Relaxed structures: R-3m RbErS2(0001) on F-43m InP(111)B

4 cells of RbErS2(0001) on 4 of InP(111)B, with [2-1-10] along [10-1]; the film is strained by +4.1% and +4.1% in the plane and −3.0% along its normal. The learned potential PET-MAD placed the film on the substrate, for up to three pairs of terminations. DFT then relaxed up to 6 Å on each side of the interface, with the rest of the substrate held and the rest of the film rigid, and the same atoms of each slab alone.

The interface (12 Er, 28 In, 28 P, 12 Rb and 24 S atoms), relaxed in r2SCAN+rVV10:
104
Lattice="8.3241 0 0 -4.162 7.2089 0 0 0 60.48" pbc="T T F"
In 4.173 2.575 7.936
In -2.222 5.916 7.935
In 2.248 5.921 7.935
P 1.844 3.461 8.048
P 0.015 0.289 8.052
P -1.818 3.456 8.051
P 0.013 7.205 8.12
In 0.009 0.018 10.64
In -2.058 3.595 10.64
In 2.071 3.595 10.637
In 0.01 7.208 10.73
P 2.083 1.206 11.528
P 6.259 1.204 11.528
P 0.007 4.796 11.528
P 4.169 4.805 11.509
In 2.081 1.202 14.068
In 6.243 1.202 14.068
In 0 4.806 14.068
In 4.162 4.806 14.068
P 0 2.403 14.918
P 4.162 2.403 14.918
P -2.081 6.007 14.918
P 2.081 6.007 14.918
In 0 2.403 17.466
In 4.162 2.403 17.466
In -2.081 6.007 17.466
In 2.081 6.007 17.466
P 0 0 18.316
P 4.162 0 18.316
P -2.081 3.604 18.316
P 2.081 3.604 18.316
In 0 0 20.865
In 4.162 0 20.865
In -2.081 3.604 20.865
In 2.081 3.604 20.865
P 2.081 1.202 21.714
P 6.243 1.202 21.714
P 0 4.806 21.714
P 4.162 4.806 21.714
In 2.081 1.202 24.263
In 6.243 1.202 24.263
In 0 4.806 24.263
In 4.162 4.806 24.263
P 4.156 2.4 25.028
P 0.003 2.401 25.06
P -2.082 6.011 25.073
P 2.087 6.01 25.28
In 4.196 2.456 27.536
In -0.081 2.435 27.589
In -2.134 5.934 27.605
In 2.173 6.05 27.942
P 4.003 0.086 28.584
P 2.07 3.486 28.589
P 6.189 3.588 28.56
P 0.198 0.13 28.721
In 2.334 1.442 30.333
Rb 6.138 1.138 30.829
Rb -0.225 4.772 30.813
S 3.514 2.103 32.575
S -0.305 2.319 32.945
S -2.428 5.897 32.907
S 1.742 5.913 32.986
Er 1.734 3.498 34.248
Er 3.843 7.081 34.25
Er 6.006 3.584 34.295
Er -0.387 7.079 34.258
S 5.848 1.151 35.608
S 3.841 4.637 35.63
S 1.745 1.104 35.694
S -0.347 4.693 35.7
Rb -0.35 2.296 37.962
Rb 3.811 2.296 37.962
Rb -2.432 5.9 37.962
Rb 1.73 5.9 37.962
S 1.731 3.496 40.258
S 5.893 3.496 40.258
S -0.35 7.1 40.258
S 3.812 7.1 40.258
Er 1.73 1.095 41.651
Er 5.892 1.095 41.651
Er -0.351 4.699 41.651
Er 3.811 4.699 41.651
S -0.35 2.296 43.043
S 3.812 2.296 43.043
S -2.431 5.9 43.043
S 1.731 5.9 43.043
Rb 1.73 3.497 45.339
Rb 5.893 3.497 45.339
Rb -0.35 7.102 45.339
Rb 3.811 7.102 45.339
S 1.747 1.083 47.624
S 5.876 1.101 47.623
S -0.367 4.706 47.623
S 3.828 4.687 47.624
Er -0.328 2.28 49.031
Er 1.753 5.885 49.031
Er 3.791 2.305 49.091
Er -2.452 5.91 49.091
S 1.718 3.505 50.463
S 5.908 3.487 50.501
S -0.334 7.091 50.501
S 3.799 7.109 50.463
Rb 5.922 1.076 52.508
Rb -0.321 4.681 52.508

The strained slab of R-3m RbErS2(0001) alone (12 Er, 12 Rb and 24 S atoms), relaxed in r2SCAN+rVV10:
48
Lattice="8.3241 0 0 -4.162 7.2089 0 0 0 35.84" pbc="T T F"
Rb 5.857 1.112 7.15
Rb -0.387 4.719 7.15
S -0.375 2.308 9.11
S 3.81 2.295 9.146
S -2.433 5.9 9.146
S 1.706 5.913 9.111
Er 1.747 3.486 10.497
Er 3.828 7.091 10.497
Er 5.857 3.516 10.55
Er -0.386 7.121 10.55
S 1.703 1.109 11.919
S 5.899 1.09 11.923
S -0.344 4.694 11.923
S 3.784 4.713 11.919
Rb -0.362 2.301 14.232
Rb 3.8 2.301 14.232
Rb -2.443 5.906 14.232
Rb 1.719 5.906 14.232
S 1.72 3.501 16.529
S 5.882 3.501 16.529
S -0.361 7.106 16.529
S 3.801 7.106 16.529
Er 1.719 1.1 17.921
Er 5.881 1.1 17.921
Er -0.362 4.705 17.921
Er 3.8 4.705 17.921
S -0.361 2.301 19.314
S 3.8 2.301 19.314
S -2.443 5.906 19.314
S 1.72 5.906 19.314
Rb 1.719 3.503 21.609
Rb 5.881 3.503 21.609
Rb -0.362 7.107 21.609
Rb 3.8 7.107 21.609
S 1.735 1.088 23.894
S 5.864 1.107 23.893
S -0.379 4.712 23.893
S 3.816 4.693 23.894
Er -0.34 2.286 25.302
Er 1.741 5.89 25.302
Er 3.78 2.311 25.361
Er -2.463 5.915 25.361
S 1.707 3.511 26.733
S 3.788 7.115 26.733
S 5.897 3.492 26.771
S -0.346 7.097 26.771
Rb 5.911 1.082 28.778
Rb -0.332 4.686 28.778

The interface (12 Er, 28 In, 28 P, 12 Rb and 24 S atoms), relaxed in r2SCAN+rVV10:
104
Lattice="8.3241 0 0 -4.162 7.2089 0 0 0 61.44" pbc="T T F"
P -2.079 6.01 6.851
In -2.077 3.839 8.42
In -3.952 7.098 8.426
In -0.203 7.091 8.427
P 6.247 1.202 9.009
In 2.088 3.614 9.311
P 2.087 1.191 9.601
P -0.014 4.817 9.6
P 4.189 4.822 9.601
In 6.242 1.203 11.789
In 2.081 1.203 12.126
In 0.002 4.806 12.125
In 4.161 4.806 12.127
P 0 2.403 12.886
P 4.162 2.403 12.886
P -2.081 6.007 12.886
P 2.081 6.007 12.886
In 0 2.403 15.435
In 4.162 2.403 15.435
In -2.081 6.007 15.435
In 2.081 6.007 15.435
P 0 0 16.284
P 4.162 0 16.284
P -2.081 3.604 16.284
P 2.081 3.604 16.284
In 0 0 18.833
In 4.162 0 18.833
In -2.081 3.604 18.833
In 2.081 3.604 18.833
P 2.081 1.202 19.683
P 6.243 1.202 19.683
P 0 4.806 19.683
P 4.162 4.806 19.683
In 2.081 1.202 22.231
In 6.243 1.202 22.231
In 0 4.806 22.231
In 4.162 4.806 22.231
P 0 2.403 23.081
P 4.162 2.403 23.081
P -2.081 6.007 23.081
P 2.081 6.007 23.081
In -0.003 2.377 25.635
In 4.154 2.403 25.634
In -2.107 6.018 25.636
In 2.098 6.017 25.635
P -2.065 3.612 26.479
P 2.057 3.614 26.501
P -0.002 7.185 26.479
P 4.159 7.206 26.495
In 4.178 0.388 28.989
In 2.429 3.396 29.015
In 5.91 3.385 28.988
In 8.31 0.001 29.056
P 2.043 1.16 30.095
P 6.29 1.167 30.129
P 4.174 4.848 30.092
Rb 4.145 2.397 32.79
Rb -2.114 6.012 32.808
S 2.109 3.57 35.034
S 6.234 3.596 34.988
S -4.13 7.173 35.03
S -0.012 7.195 34.988
Er 6.272 1.167 36.31
Er 0.028 4.772 36.317
Er 2.081 1.185 36.371
Er 4.161 4.788 36.37
S -0.001 2.384 37.761
S 4.191 2.369 37.772
S -2.054 5.974 37.775
S 2.082 5.992 37.761
Rb -2.066 3.579 40.051
Rb 2.096 3.579 40.051
Rb -4.147 7.183 40.051
Rb 0.015 7.183 40.051
S 2.097 1.174 42.347
S 6.259 1.174 42.347
S 0.016 4.779 42.347
S 4.178 4.779 42.347
Er 0.014 2.377 43.74
Er 4.176 2.377 43.74
Er -2.067 5.982 43.74
Er 2.095 5.982 43.74
S -2.066 3.579 45.133
S 2.096 3.579 45.133
S -4.147 7.183 45.133
S 0.015 7.183 45.133
Rb 2.096 1.176 47.428
Rb 6.258 1.176 47.428
Rb 0.015 4.78 47.428
Rb 4.177 4.78 47.428
S 0.031 2.366 49.713
S 4.16 2.384 49.712
S -2.083 5.989 49.712
S 2.112 5.97 49.713
Er -2.044 3.563 51.12
Er 0.037 7.167 51.12
Er 2.076 3.588 51.18
Er 4.157 7.192 51.18
S 2.112 1.165 52.59
S 6.246 1.183 52.552
S 0.003 4.788 52.552
S 4.193 4.77 52.59
Rb 4.206 2.359 54.597
Rb -2.037 5.963 54.597
